Relaxed surfaces of GaO2Zn2N (P63mc)

Miller indices refer to the conventional cell with roughly a = 3.2 Å, c = 15.6 Å. A slab's termination, or an adsorbate's site, needn't be the most stable one. Unless it was free, the lattice is the bulk crystal's, which may come from another functional.

A (10-10) slab (8 Ga, 8 N, 16 O and 16 Zn atoms), relaxed in r2SCAN:
48
Lattice="3.2058 0 0 0 15.6912 0 0 0 23.1944" pbc="T T F"
O 1.603 1.893 6.914
N 1.603 7.401 7.018
O 1.603 12.414 6.985
Zn 1.603 5.549 7.212
Ga 1.603 0.144 7.299
Zn 1.603 10.593 7.257
Zn 0 2.679 7.699
O 0 4.581 7.827
Ga 0 7.858 7.845
Zn 0 13.079 7.801
N 0 15.098 7.881
O 0 9.813 7.97
O 0 1.911 9.635
Zn 0 5.351 9.745
N 0 7.338 9.786
O 0 12.429 9.768
Ga 0 15.68 9.8
Zn 0 10.498 9.858
Zn 1.603 2.641 10.56
O 1.603 4.573 10.627
Ga 1.603 7.843 10.668
Zn 1.603 13.129 10.682
N 1.603 15.143 10.653
O 1.603 9.79 10.767
O 1.603 1.944 12.427
Zn 1.603 5.283 12.513
N 1.603 7.297 12.542
Ga 1.603 15.688 12.526
Zn 1.603 10.487 12.635
O 1.603 12.418 12.567
Zn 0 2.652 13.337
O 0 4.583 13.427
Ga 0 7.834 13.394
Zn 0 13.197 13.45
N 0 15.184 13.408
O 0 9.757 13.559
O 0 1.967 15.225
Ga 0 0.012 15.35
N 0 7.252 15.313
Zn 0 5.233 15.393
O 0 12.427 15.368
Zn 0 10.525 15.496
Zn 1.603 2.747 15.938
Ga 1.603 7.99 15.896
Zn 1.603 13.395 15.983
O 1.603 4.568 16.209
N 1.603 15.246 16.176
O 1.603 9.738 16.28

A (11-20) slab (14 Ga, 14 N, 28 O and 28 Zn atoms), relaxed in r2SCAN:
84
Lattice="5.5526 0 0 0 15.6912 0 0 0 23.5575" pbc="T T F"
N 1.829 7.331 6.94
N 3.723 15.176 6.94
O 1.797 1.906 6.964
O 3.706 4.558 6.97
O 3.755 9.752 6.964
O 1.847 12.404 6.97
Zn 3.487 2.743 7.142
Zn 2.054 5.465 7.15
Zn 2.066 10.588 7.142
Zn 3.499 13.311 7.15
Ga 2.038 0.123 7.24
Ga 3.515 7.969 7.24
Ga 4.615 0 8.533
Zn 0.866 2.66 8.516
O 0.954 4.584 8.548
Zn 4.661 5.301 8.505
Ga 0.937 7.846 8.533
Zn 4.687 10.505 8.516
O 4.598 12.43 8.548
Zn 0.892 13.146 8.505
O 4.588 1.942 8.559
N 4.656 7.304 8.583
O 0.965 9.787 8.559
N 0.897 15.15 8.583
O 1.816 1.938 10.157
Zn 3.671 2.654 10.186
O 3.723 4.588 10.164
Zn 1.868 5.323 10.179
N 1.861 7.33 10.174
Ga 3.715 7.841 10.2
O 3.737 9.783 10.157
Zn 1.881 10.5 10.186
O 1.83 12.434 10.164
Zn 3.684 13.169 10.179
N 3.692 15.175 10.174
Ga 1.838 15.687 10.2
Ga 4.607 0.001 11.779
O 4.608 1.944 11.779
Zn 0.912 2.647 11.779
O 0.945 4.583 11.779
Zn 4.639 5.306 11.779
N 4.652 7.314 11.779
Ga 0.946 7.847 11.779
O 0.944 9.79 11.779
Zn 4.64 10.493 11.779
O 4.608 12.429 11.779
Zn 0.913 13.151 11.779
N 0.901 15.159 11.779
O 1.816 1.938 13.4
Zn 3.671 2.654 13.371
O 3.723 4.588 13.394
Zn 1.868 5.323 13.379
N 1.861 7.33 13.383
Ga 3.715 7.841 13.358
O 3.737 9.783 13.4
Zn 1.881 10.5 13.371
O 1.83 12.434 13.394
Zn 3.684 13.169 13.379
N 3.692 15.175 13.383
Ga 1.838 15.687 13.358
Ga 4.615 0 15.024
O 4.588 1.942 14.999
Zn 0.866 2.66 15.042
O 0.954 4.584 15.01
N 4.656 7.304 14.974
Ga 0.937 7.846 15.024
O 0.965 9.787 14.999
Zn 4.687 10.505 15.042
O 4.598 12.43 15.01
N 0.897 15.15 14.974
Zn 4.661 5.301 15.053
Zn 0.892 13.146 15.053
Ga 2.038 0.123 16.318
Ga 3.515 7.969 16.318
Zn 3.487 2.743 16.416
Zn 2.054 5.465 16.408
Zn 2.066 10.588 16.416
Zn 3.499 13.311 16.408
O 1.797 1.906 16.593
O 3.706 4.558 16.587
N 1.829 7.331 16.618
O 3.755 9.752 16.593
O 1.847 12.404 16.587
N 3.723 15.176 16.618

A (21-30) slab (20 Ga, 20 N, 40 O and 40 Zn atoms), relaxed in r2SCAN:
120
Lattice="8.4818 0 0 0 15.6912 0 0 0 23.734" pbc="T T F"
O 1.8 1.898 6.921
N 1.845 7.35 6.934
O 1.858 12.408 6.95
Zn 2.007 5.491 7.173
Zn 2.035 10.594 7.169
Ga 1.996 0.126 7.254
O 3.644 4.559 7.346
N 3.694 15.163 7.307
O 3.72 9.758 7.368
Zn 3.407 2.745 7.463
Zn 3.434 13.296 7.488
Ga 3.426 7.972 7.589
O 7.237 1.9 7.982
N 7.275 7.374 8.013
O 7.257 12.397 8.031
Zn 0.521 2.668 8.189
Zn 7.382 5.514 8.24
Zn 0.555 13.098 8.227
Ga 7.36 0.134 8.318
O 0.617 4.582 8.292
Ga 0.58 7.847 8.268
O 0.667 9.801 8.338
Zn 7.389 10.574 8.272
N 0.599 15.116 8.323
Zn 4.294 5.316 9.025
Ga 4.255 15.686 9.04
O 4.23 1.935 9.051
N 4.293 7.312 9.125
Zn 4.309 10.508 9.073
O 4.235 12.433 9.076
Zn 6.047 2.666 9.319
O 6.108 4.583 9.393
Ga 6.121 7.856 9.388
Zn 6.077 13.127 9.362
N 6.049 15.13 9.425
O 6.097 9.795 9.476
O 1.189 1.922 10.029
Zn 1.25 5.336 10.101
N 1.239 7.338 10.103
Zn 1.269 10.495 10.142
O 1.211 12.43 10.091
Ga 1.235 15.677 10.138
Zn 2.992 2.647 10.458
O 3.053 4.582 10.463
Ga 3.041 7.838 10.511
O 3.078 9.785 10.508
Zn 3.018 13.153 10.493
N 3.039 15.165 10.471
O 6.648 1.931 11.105
Zn 6.677 5.325 11.179
N 6.685 7.323 11.179
Zn 6.677 10.499 11.248
O 6.646 12.429 11.18
Ga 6.639 15.688 11.195
Zn 8.472 2.641 11.449
O 0.024 4.578 11.48
Ga 0.022 7.842 11.494
O 0.031 9.791 11.525
Zn 8.478 13.136 11.494
N 8.463 15.152 11.48
O 3.604 1.946 12.209
Zn 3.639 5.291 12.24
Ga 3.613 15.688 12.24
N 3.654 7.307 12.254
Zn 3.645 10.486 12.285
O 3.612 12.424 12.254
Zn 5.44 2.654 12.486
Ga 5.477 7.842 12.538
O 5.471 4.584 12.554
O 5.469 9.777 12.629
Zn 5.44 13.17 12.555
N 5.432 15.168 12.555
O 0.557 1.939 13.226
Zn 0.617 5.307 13.241
Ga 0.594 15.684 13.223
N 0.596 7.319 13.263
Zn 0.643 10.493 13.276
O 0.582 12.428 13.271
Zn 2.366 2.65 13.592
O 2.424 4.585 13.643
Ga 2.4 7.832 13.596
Zn 2.385 13.181 13.633
N 2.396 15.184 13.631
O 2.446 9.768 13.705
Ga 5.996 0.01 14.345
O 6.02 1.949 14.258
N 6.068 7.284 14.309
O 6.009 12.428 14.341
Zn 6.04 5.282 14.372
Zn 6.069 10.512 14.415
N 7.824 15.158 14.609
Zn 7.808 2.663 14.661
O 7.882 4.587 14.658
Ga 7.862 7.84 14.694
O 7.887 9.78 14.683
Zn 7.822 13.162 14.709
O 2.968 1.956 15.396
N 3.036 7.27 15.411
Ga 4.757 7.98 15.416
O 3.018 12.428 15.442
Ga 3.055 0.002 15.466
Zn 4.728 2.729 15.462
Zn 3.08 5.253 15.507
Zn 3.114 10.514 15.545
Zn 4.734 13.36 15.494
O 4.86 4.552 15.703
N 4.842 15.22 15.721
O 4.88 9.745 15.752
Ga 0.209 0.126 16.145
Zn 0.202 5.45 16.245
Zn 0.228 10.59 16.271
O 8.397 1.912 16.366
N 8.423 7.317 16.427
O 8.472 12.405 16.388
Ga 1.639 7.972 16.48
Zn 1.6 2.748 16.565
Zn 1.628 13.337 16.561
O 1.777 4.563 16.784
O 1.835 9.743 16.813
N 1.79 15.195 16.8

A (20-21) slab (16 Ga, 16 N, 32 O and 32 Zn atoms), relaxed in r2SCAN with the first 39 atoms held:
96
Lattice="3.2058 0 0 1.6029 31.5051 0 0 0 25.7015" pbc="T T F"
Zn 3.206 10.142 10.66
O 3.206 12.069 10.831
Zn 1.603 2.245 10.891
O 1.603 4.172 11.061
Ga 3.206 15.317 11.118
Ga 1.603 7.42 11.349
O 3.206 17.25 11.289
O 1.603 9.353 11.52
Zn 3.206 20.617 11.587
Zn 1.603 12.721 11.818
N 3.206 22.612 11.764
N 1.603 14.716 11.994
Zn 3.206 25.772 12.043
O 3.206 27.699 12.214
Zn 1.603 17.876 12.274
O 1.603 19.802 12.444
Ga 3.206 30.947 12.501
O 1.603 1.375 12.672
Ga 1.603 23.05 12.732
O 1.603 24.983 12.903
Zn 1.603 4.743 12.97
N 1.603 6.737 13.146
Zn 1.603 28.351 13.2
Zn 1.603 9.897 13.426
N 1.603 30.346 13.377
O 1.603 11.824 13.596
Zn 3.206 2.001 13.656
O 3.206 3.928 13.827
Ga 1.603 15.072 13.884
Ga 3.206 7.175 14.114
O 1.603 17.005 14.055
O 3.206 9.109 14.285
Zn 1.603 20.373 14.353
N 1.603 22.368 14.529
Zn 3.206 12.476 14.583
N 3.206 14.471 14.76
Zn 1.603 25.528 14.809
Zn 3.206 17.631 15.039
O 1.603 27.454 14.979
O 1.603 1.889 7.115
Ga 1.603 0.078 7.356
Zn 1.603 5.388 7.714
N 1.603 7.262 7.673
N 1.603 30.865 7.871
Zn 3.206 2.5 7.992
O 1.603 12.288 8.049
Zn 1.603 10.438 8.099
O 3.206 4.416 8.279
Ga 3.206 7.646 8.526
O 1.603 17.444 8.529
O 3.206 9.61 8.744
Ga 1.603 15.662 8.66
Zn 3.206 12.856 8.934
N 1.603 22.879 9.018
Zn 1.603 21.024 9.082
N 3.206 14.88 9.181
Zn 3.206 18.134 9.407
Zn 1.603 26.096 9.534
O 1.603 27.914 9.525
O 3.206 20.019 9.634
Ga 1.603 31.194 9.759
O 3.206 1.642 9.928
Ga 3.206 23.285 9.871
O 3.206 25.215 10.136
Zn 3.206 5 10.216
Zn 3.206 28.631 10.276
N 3.206 6.987 10.43
N 3.206 30.602 10.638
O 3.206 19.592 15.229
Ga 1.603 30.676 15.302
Ga 3.206 22.885 15.42
O 3.206 1.083 15.506
O 3.206 24.823 15.731
Zn 3.206 28.16 15.677
Zn 3.206 4.43 15.809
N 3.206 6.432 15.965
Zn 1.603 1.91 16.188
Zn 3.206 9.693 16.279
N 3.206 30.043 16.256
O 3.206 11.583 16.422
O 1.603 3.686 16.595
Ga 1.603 7.133 16.598
Ga 3.206 14.854 16.739
O 3.206 16.834 16.863
O 1.603 8.858 17.037
Zn 1.603 12.499 17.119
Zn 3.206 20.2 17.227
N 3.206 22.263 17.325
N 1.603 14.315 17.518
Zn 1.603 17.636 17.563
Zn 1.603 28.812 17.586
Zn 3.206 25.695 17.738
O 3.206 27.659 17.761
Ga 1.603 23.042 17.884
O 1.603 19.44 17.957
O 1.603 24.784 18.358
